Relaxed surfaces of Ru2SeTe3 (P21)

Miller indices refer to the conventional cell with roughly a = 6.3 Å, b = 6.3 Å, c = 6.3 Å, beta = 90.1°. A slab's termination, or an adsorbate's site, needn't be the most stable one. Unless it was free, the lattice is the bulk crystal's, which may come from another functional.

A (001) slab (8 Ru, 4 Se and 12 Te atoms), relaxed in r2SCAN:
24
Lattice="6.334 0 0 0 6.3366 0 0 0 25.576" pbc="T T F"
Te 0.876 5.471 7.16
Se 2.348 2.294 7.42
Ru 0.119 3.184 8.127
Ru 3.126 0.086 8.186
Te 5.573 0.804 8.769
Te 3.989 3.967 8.752
Te 0.853 3.977 10.395
Te 2.434 0.8 10.49
Ru 3.225 3.188 11.236
Ru 0.033 6.323 11.189
Te 5.598 2.366 12.028
Se 4.021 5.56 11.985
Te 0.894 5.534 13.548
Se 2.471 2.392 13.591
Ru 3.266 0.02 14.34
Ru 0.124 3.155 14.387
Te 4.057 3.968 15.086
Te 5.638 0.808 15.181
Te 2.502 0.799 16.824
Te 0.919 3.972 16.807
Ru 0.038 0.016 17.449
Ru 3.365 3.254 17.39
Se 4.143 5.462 18.156
Te 5.616 2.302 18.416

A (001) slab (8 Ru, 4 Se and 12 Te atoms), relaxed in r2SCAN:
24
Lattice="6.334 0 0 0 6.3366 0 0 0 25.5323" pbc="T T F"
Te 0.837 4.01 7.163
Te 2.383 0.85 7.32
Ru 0.04 6.284 8.115
Ru 3.125 3.131 8.265
Te 5.563 2.35 8.79
Se 3.998 5.537 8.76
Te 0.904 5.525 10.345
Se 2.463 2.38 10.427
Ru 3.266 0.031 11.146
Ru 0.121 3.161 11.157
Te 5.649 0.797 11.987
Te 4.058 3.964 11.957
Te 0.921 3.966 13.545
Te 2.512 0.796 13.575
Ru 3.304 3.199 14.387
Ru 0.115 6.329 14.375
Se 4.107 5.548 15.106
Te 5.666 2.357 15.187
Te 1.007 5.518 16.742
Se 2.572 2.369 16.773
Ru 3.445 6.299 17.268
Ru 0.196 3.115 17.417
Te 4.187 4.019 18.213
Te 5.733 0.841 18.369

A (010) slab (8 Ru, 4 Se and 12 Te atoms), relaxed in r2SCAN with the first 12 atoms held:
24
Lattice="6.334 0 0 -0.0787 6.3379 0 0 0 25.5256" pbc="T T F"
Te 5.513 0.76 10.378
Se 2.319 5.528 10.409
Ru 3.14 1.555 11.2
Ru -0.036 4.757 11.172
Te 0.764 2.387 11.979
Te 3.897 3.991 11.969
Te 0.743 5.578 13.547
Se 3.936 0.81 13.577
Ru 6.291 1.581 14.34
Ru 3.116 4.783 14.368
Te 2.358 2.347 15.137
Te 5.492 3.951 15.147
Te 0.804 5.611 7.188
Se 4.004 0.739 7.402
Ru 6.227 1.525 8.102
Ru 3.058 4.873 8.232
Te 2.327 2.363 8.754
Te 5.474 3.953 8.752
Te 5.522 0.742 16.762
Se 2.305 5.513 16.788
Ru 3.103 1.56 17.387
Ru -0.054 4.687 17.408
Te 3.964 3.915 18.266
Te 0.84 2.369 18.374

A (100) slab (8 Ru, 4 Se and 12 Te atoms), relaxed in r2SCAN with the first 12 atoms held:
24
Lattice="6.3366 0 0 0 6.3384 0 0 0 25.5117" pbc="T T F"
Te 2.362 5.647 10.344
Te 0.795 2.456 10.363
Ru 6.324 4.836 11.133
Ru 3.156 1.66 11.179
Te 3.963 4.04 11.95
Te 5.531 0.849 11.968
Se 2.392 0.919 13.544
Te 0.785 4.099 13.544
Ru 0.015 1.673 14.331
Ru 3.183 4.901 14.315
Te 3.953 2.475 15.102
Se 5.561 5.656 15.102
Te 0.83 3.954 7.232
Se 2.337 0.759 7.344
Ru 0.087 1.617 8.114
Ru 3.144 4.887 8.089
Te 3.966 2.418 8.702
Se 5.554 5.595 8.703
Te 0.773 2.548 16.739
Te 2.348 5.726 16.711
Ru 6.241 4.964 17.286
Ru 3.186 1.775 17.376
Te 5.477 0.862 18.314
Te 3.961 4.058 18.32

A (10-1) slab (12 Ru, 6 Se and 18 Te atoms), relaxed in r2SCAN:
36
Lattice="6.3366 0 0 0 9.0162 0 0 0 27.7604" pbc="T T F"
Te 3.48 3.374 7.229
Te 0.766 4.52 8.273
Se 5.453 6.699 8.427
Ru 3.316 5.568 8.504
Ru 3.177 1.268 8.583
Te 5.655 1.145 9.229
Te 2.33 7.904 9.338
Ru 6.305 7.867 10.47
Se 2.445 2.245 10.613
Ru 0.092 3.32 10.556
Te 4.033 4.438 10.627
Te 0.83 5.63 11.624
Te 3.969 7.901 11.647
Te 0.797 0.026 12.73
Ru 3.206 1.133 12.761
Se 5.591 2.212 12.761
Ru 3.19 5.661 12.787
Te 2.397 3.389 13.861
Te 5.565 5.621 13.899
Ru 0.022 3.349 14.973
Se 2.423 6.798 15
Ru 0.038 7.877 15
Te 3.965 8.984 15.03
Te 0.801 1.109 16.114
Te 3.998 3.38 16.136
Te 0.865 4.572 17.134
Se 5.613 6.765 17.148
Ru 3.26 5.69 17.204
Ru 3.137 1.143 17.291
Te 5.499 1.106 18.422
Te 2.486 7.865 18.531
Ru 0.009 7.742 19.178
Se 2.285 2.31 19.333
Ru 0.147 3.442 19.256
Te 3.935 4.49 19.488
Te 0.311 5.636 20.532
